Relaxed point defects in Sm2MgPdO6 (P21/c)

Each is one defect in a periodic cell, named by the atoms that it adds and removes. Nearby atoms may have rearranged, and its site needn't be the most stable one. Unless it was free, the lattice is the bulk crystal's, which may come from another functional.

Co in place of one Pd atom (CoMg8O48Pd7Sm16, charge +2, atomic moments summing to 2.8 μB), loosely relaxed in r2SCAN:
80
Lattice="-10.778 0 0.0079 -5.356 5.6658 7.7278 5.356 5.6658 -7.7278" pbc="T T T"
Mg -5.409 5.659 -7.712
Sm -2.825 5.304 -5.764
Sm 2.614 5.32 -5.793
O -0.576 5.849 -5.769
O -5.859 5.805 -5.667
O 1.054 4.019 -4.281
O 1.589 6.792 -4.266
O -4.405 4.071 -4.215
O -3.888 6.73 -4.191
Mg -2.71 2.839 -3.853
Co -5.407 5.666 -3.859
Pd -0.018 5.666 -3.863
Mg -2.719 8.496 -3.851
O -1.625 4.54 -3.46
O -6.927 4.602 -3.527
O -6.409 7.26 -3.502
O -1.089 7.313 -3.444
O -4.955 5.526 -2.051
O 0.539 5.482 -1.957
Sm -7.989 6.027 -1.954
O -8.611 2.672 -1.912
O -3.239 2.658 -1.907
Sm -5.479 3.199 -1.935
Sm -0.104 3.192 -1.91
Sm -2.65 6.011 -1.932
O -8.608 8.306 -1.912
O -3.247 8.315 -1.907
Sm -5.498 8.847 -1.933
Sm -0.092 8.866 -1.93
O -6.472 1.713 -0.391
O -1.076 1.703 -0.35
O -7.042 4.5 -0.423
O -1.655 4.504 -0.402
O -6.472 7.381 -0.393
O -1.088 7.377 -0.397
O -7.045 10.167 -0.406
O -1.654 10.181 -0.371
Pd -8.085 2.833 0.005
Pd -2.696 2.833 0.001
Mg -5.405 5.672 -0.006
Mg 0 5.674 -0.005
Pd -8.085 8.499 0.005
Pd -2.696 8.499 0.001
Mg -5.392 11.323 0.007
O -9.129 1.166 0.433
O -3.737 1.162 0.404
O -9.698 3.953 0.401
O -4.317 3.963 0.352
O -9.125 6.83 0.416
O -3.739 6.816 0.373
O -9.698 9.617 0.403
O -4.304 9.62 0.399
Sm -10.693 2.467 1.945
Sm -5.288 2.475 1.912
O -7.559 2.993 1.922
O -2.154 3.008 1.91
Sm -8.161 5.305 1.942
Sm -2.787 5.308 1.924
Sm -5.3 8.131 1.932
Sm -10.672 8.151 1.943
O -7.562 8.691 1.923
O -2.145 8.682 1.909
O -5.923 5.846 1.95
O -11.307 5.852 1.961
O -9.732 3.987 3.468
O -4.337 3.99 3.452
O -9.158 6.802 3.474
O -3.761 6.793 3.463
Mg -2.682 2.827 3.855
Pd -10.763 5.665 3.869
Pd -5.374 5.666 3.865
Mg -2.673 8.501 3.854
O -12.369 4.53 4.264
O -6.987 4.538 4.267
O -11.794 7.344 4.269
O -6.411 7.341 4.278
O -10.219 5.479 5.777
O -4.825 5.485 5.78
Sm -13.365 6.027 5.796
Sm -7.961 6.023 5.806

Cr in place of one Pd atom (CrMg8O48Pd7Sm16, charge +2), loosely relaxed in r2SCAN:
80
Lattice="-10.778 0 0.0079 -5.356 5.6658 7.7278 5.356 5.6658 -7.7278" pbc="T T T"
Mg -5.418 5.658 -7.705
Sm -2.754 5.316 -5.807
Sm 2.552 5.307 -5.828
O -0.535 5.858 -5.78
O -5.882 5.816 -5.643
O 1.059 4.017 -4.283
O -4.418 4.129 -4.234
O -3.932 6.717 -4.194
O 1.618 6.772 -4.24
Cr -5.408 5.669 -3.855
Pd -0.018 5.666 -3.863
Mg -2.718 8.498 -3.851
Mg 2.671 8.496 -3.858
O -6.884 4.615 -3.526
O -1.655 4.56 -3.487
O -6.396 7.199 -3.485
O -1.097 7.315 -3.442
O -4.929 5.516 -2.078
O -8.618 2.675 -1.916
O -3.235 2.684 -1.918
Sm -5.481 3.149 -1.881
Sm -0.1 3.183 -1.922
O 0.494 5.474 -1.945
Sm -8.065 6.012 -1.911
Sm -2.583 6.025 -1.894
O -8.616 8.294 -1.911
O -3.264 8.292 -1.912
Sm -5.493 8.894 -1.911
Sm -0.098 8.868 -1.932
O -6.485 1.694 -0.39
O -1.072 1.708 -0.352
O -7.022 4.491 -0.448
O -1.646 4.499 -0.387
O -6.467 7.377 -0.413
O -1.072 7.38 -0.386
O -7.065 10.19 -0.387
O -1.66 10.185 -0.381
Pd -8.084 2.833 0.004
Pd -2.696 2.833 0.002
Mg -10.78 5.662 0.017
Mg -5.397 5.672 -0.01
Pd -8.084 8.498 0.004
Pd -2.696 8.498 0.001
O -3.745 1.166 0.392
O -9.683 3.973 0.399
O -4.32 3.958 0.356
O -9.104 6.806 0.394
O -3.732 6.811 0.383
O -9.702 9.619 0.42
O -4.32 9.615 0.386
O -9.145 1.175 0.455
Sm -10.687 2.516 1.887
Sm -5.293 2.482 1.925
O -7.552 2.994 1.925
O -2.155 2.982 1.922
Sm -2.79 5.294 1.935
O -5.919 5.843 1.945
Sm -10.677 8.107 1.924
Sm -5.294 8.13 1.934
O -7.554 8.701 1.919
O -2.129 8.704 1.914
Sm -8.158 5.301 1.96
O -11.319 5.839 1.958
O -9.751 3.959 3.474
O -4.339 3.984 3.462
O -9.159 6.809 3.466
O -3.752 6.789 3.465
Pd -10.763 5.666 3.869
Pd -5.375 5.666 3.865
Mg -8.064 8.503 3.86
Mg -2.674 8.5 3.853
O -12.368 4.523 4.274
O -6.997 4.543 4.265
O -6.411 7.348 4.268
O -11.777 7.372 4.264
O -10.208 5.495 5.78
O -4.83 5.49 5.785
Sm -13.369 6.032 5.781
Sm -7.957 6.037 5.796
Mg -10.746 5.669 7.723

Cr in place of one Pd atom (CrMg8O48Pd7Sm16, charge -4, atomic moments summing to 3.7 μB), loosely relaxed in r2SCAN:
80
Lattice="-10.778 0 0.0079 -5.356 5.6658 7.7278 5.356 5.6658 -7.7278" pbc="T T T"
Sm 2.687 5.281 -5.839
O -5.864 5.811 -5.767
O -0.671 5.84 -5.752
Sm -2.897 5.268 -5.738
O 0.987 3.981 -4.323
O 1.617 6.764 -4.299
O -4.36 3.974 -4.237
O -3.77 6.718 -4.209
Cr -5.403 5.657 -3.859
Pd -0.013 5.659 -3.865
Mg -2.664 8.401 -3.907
Mg 2.636 2.915 -3.823
Mg -8.108 8.507 -3.832
O -7.036 4.597 -3.514
O -6.446 7.344 -3.486
O -1.643 4.553 -3.43
O -1.016 7.335 -3.405
Sm -5.459 3.231 -1.969
O -4.939 5.506 -1.952
O 0.645 5.476 -1.978
Sm -7.906 6.049 -1.985
Sm -5.436 8.849 -1.985
O -8.74 2.644 -1.883
O -3.222 2.665 -1.946
Sm -0.179 3.265 -1.884
Sm -2.716 6.036 -1.891
O -8.701 8.285 -1.898
O -3.205 8.307 -1.947
Sm -0.158 8.921 -1.883
O -7.062 4.487 -0.455
O -7.071 10.161 -0.466
O -6.466 1.694 -0.431
O -1.005 1.759 -0.372
O -1.579 4.686 -0.438
O -6.468 7.366 -0.43
O -1.574 10.346 -0.434
O -0.98 7.452 -0.342
Mg -10.729 0.057 -0.022
Pd -8.08 2.826 0.004
Pd -2.691 2.826 -0.002
Mg -5.432 5.594 0.029
Mg -10.731 5.738 -0.032
Pd -8.081 8.491 0.003
Pd -2.692 8.491 -0.002
Mg -5.43 11.244 0.038
O -4.404 9.53 0.34
O -3.804 0.965 0.435
O -4.378 3.892 0.371
O -9.693 3.957 0.437
O -3.808 6.637 0.433
O -9.693 9.616 0.437
O -9.099 1.166 0.464
O -9.09 6.821 0.473
Sm -5.204 2.386 1.882
O -7.42 3.007 1.89
O -2.162 2.986 1.943
Sm -2.73 5.268 1.886
O -11.286 5.852 1.932
Sm -5.225 8.061 1.881
O -7.459 8.697 1.904
O -2.18 8.676 1.944
Sm -10.701 2.423 1.975
Sm -8.248 5.236 2.004
O -6.028 5.841 1.975
Sm -10.727 8.134 1.991
O -9.636 3.813 3.429
O -4.346 3.98 3.408
O -3.744 6.774 3.433
O -9.107 6.794 3.476
Mg -8.052 8.476 3.837
Pd -10.759 5.659 3.867
Pd -5.37 5.658 3.864
O -12.411 4.523 4.258
O -6.995 4.542 4.294
O -6.393 7.338 4.318
O -11.881 7.505 4.305
Sm -13.269 6.079 5.732
O -10.233 5.466 5.802
O -4.71 5.475 5.753
Sm -8.011 6.048 5.839

Cr in place of one Pd atom (CrMg8O48Pd7Sm16, charge -3, atomic moments summing to 0.8 μB), loosely relaxed in r2SCAN:
80
Lattice="-10.778 0 0.0079 -5.356 5.6658 7.7278 5.356 5.6658 -7.7278" pbc="T T T"
Sm 2.66 5.318 -5.803
O -5.88 5.81 -5.777
O -0.658 5.84 -5.763
Sm -2.894 5.291 -5.748
O 1.006 4.005 -4.314
O 1.601 6.796 -4.292
O -4.359 3.989 -4.234
O -3.771 6.735 -4.216
Cr -5.403 5.671 -3.865
Pd -0.013 5.672 -3.87
Mg -2.668 8.423 -3.911
Mg 2.64 2.92 -3.83
O -7.035 4.607 -3.515
O -6.447 7.352 -3.497
O -1.629 4.547 -3.448
O -1.034 7.337 -3.426
Sm -5.473 3.253 -1.974
O -4.926 5.532 -1.953
O 0.63 5.502 -1.977
Sm -7.913 6.052 -1.983
Sm -5.463 8.86 -2.009
O -8.735 2.659 -1.889
O -3.241 2.671 -1.942
Sm -0.177 3.261 -1.872
Sm -2.687 6.025 -1.936
O -8.669 8.299 -1.907
O -3.215 8.321 -1.922
Sm -0.112 8.887 -1.938
O -1.58 4.687 -0.453
O -7.056 10.165 -0.474
O -6.46 1.715 -0.432
O -1.062 1.68 -0.426
O -7.053 4.508 -0.441
O -6.461 7.388 -0.426
O -1.03 7.454 -0.382
O -1.66 10.191 -0.414
Mg -10.758 0.017 -0.012
Pd -8.081 2.837 -0.002
Pd -2.692 2.838 -0.006
Mg -10.74 5.741 -0.027
Mg -5.403 5.659 0.008
Pd -8.081 8.504 -0.001
Pd -2.692 8.503 -0.006
Mg -5.421 11.266 0.023
O -3.804 0.988 0.442
O -9.111 1.168 0.438
O -9.701 3.961 0.428
O -4.322 3.996 0.413
O -3.724 6.816 0.403
O -9.701 9.62 0.423
O -4.353 9.552 0.371
O -9.106 6.843 0.47
Sm -5.207 2.416 1.861
O -7.428 3.018 1.885
O -2.142 3.004 1.93
Sm -2.718 5.278 1.906
O -11.287 5.874 1.925
Sm -5.272 8.119 1.926
O -7.492 8.709 1.904
O -2.169 8.687 1.91
Sm -10.689 2.424 1.971
Sm -8.224 5.251 1.989
O -5.977 5.874 1.954
Sm -10.698 8.147 2.006
O -9.642 3.822 3.433
O -4.356 3.977 3.431
O -3.745 6.788 3.436
O -9.088 6.786 3.491
Mg -8.062 8.494 3.846
Mg -13.455 2.848 3.879
Pd -10.758 5.671 3.862
Pd -5.369 5.671 3.859
O -12.429 4.556 4.234
O -6.994 4.553 4.28
O -6.383 7.365 4.286
O -11.876 7.521 4.291
Sm -13.292 6.093 5.734
O -10.231 5.468 5.799
O -4.761 5.468 5.763
Sm -8.021 6.063 5.811

Cr in place of one Pd atom (CrMg8O48Pd7Sm16, charge -1, atomic moments summing to 2.7 μB), loosely relaxed in r2SCAN:
80
Lattice="-10.778 0 0.0079 -5.356 5.6658 7.7278 5.356 5.6658 -7.7278" pbc="T T T"
Mg 5.351 5.667 -7.722
Sm 2.652 5.302 -5.77
O -5.905 5.818 -5.768
O -0.601 5.85 -5.773
Sm -2.866 5.302 -5.738
O 1.008 3.982 -4.27
O 1.6 6.785 -4.272
O -4.359 3.992 -4.236
O -3.802 6.786 -4.223
Mg -2.723 2.836 -3.864
Cr -5.407 5.666 -3.859
Pd -0.018 5.666 -3.863
Mg -8.092 8.495 -3.854
Mg -2.71 8.473 -3.876
Mg -8.104 2.858 -3.842
O -7.012 4.545 -3.495
O -1.636 4.546 -3.454
O -6.456 7.34 -3.481
O -1.044 7.349 -3.455
Sm -5.492 3.251 -1.956
O 0.565 5.481 -1.953
Sm -7.947 6.03 -1.98
Sm -2.688 6.029 -1.956
Sm -5.501 8.833 -1.961
O -8.658 2.635 -1.901
O -3.253 2.653 -1.909
Sm -0.111 3.214 -1.923
O -4.909 5.514 -1.949
O -8.65 8.311 -1.907
O -3.248 8.322 -1.912
Sm -0.107 8.859 -1.925
O -6.46 1.716 -0.406
O -1.083 1.708 -0.411
O -7.051 4.508 -0.413
O -1.666 4.519 -0.415
O -6.472 7.374 -0.398
O -1.087 7.371 -0.409
O -7.035 10.159 -0.433
O -1.656 10.172 -0.416
Pd -8.085 2.833 0.005
Pd -2.696 2.833 0.001
Mg -5.387 5.664 -0.003
Mg 0.001 5.68 -0.008
Pd -8.085 8.499 0.005
Pd -2.696 8.499 0.001
Mg -5.393 11.317 0.01
O -3.726 1.147 0.418
O -9.119 1.158 0.423
O -9.71 3.95 0.416
O -4.309 3.958 0.413
O -9.135 6.838 0.443
O -3.737 6.825 0.419
O -9.699 9.624 0.408
O -4.305 9.626 0.411
Sm -5.281 2.453 1.926
O -7.513 3.03 1.911
O -2.14 3.012 1.911
Sm -8.177 5.295 1.938
Sm -2.772 5.3 1.939
Sm -5.286 8.137 1.927
O -7.521 8.686 1.917
O -2.144 8.675 1.914
Sm -10.678 2.416 1.966
O -11.312 5.866 1.956
O -5.931 5.853 1.951
Sm -10.669 8.164 1.971
O -9.726 3.984 3.461
O -4.332 3.99 3.451
O -9.131 6.77 3.488
O -3.756 6.793 3.466
Pd -10.763 5.666 3.869
Pd -5.374 5.666 3.865
O -6.992 4.539 4.264
O -12.395 4.561 4.25
O -11.8 7.347 4.277
O -6.417 7.342 4.28
O -10.214 5.466 5.782
O -4.817 5.479 5.779
Sm -13.349 6.036 5.8
Sm -7.977 6.031 5.791
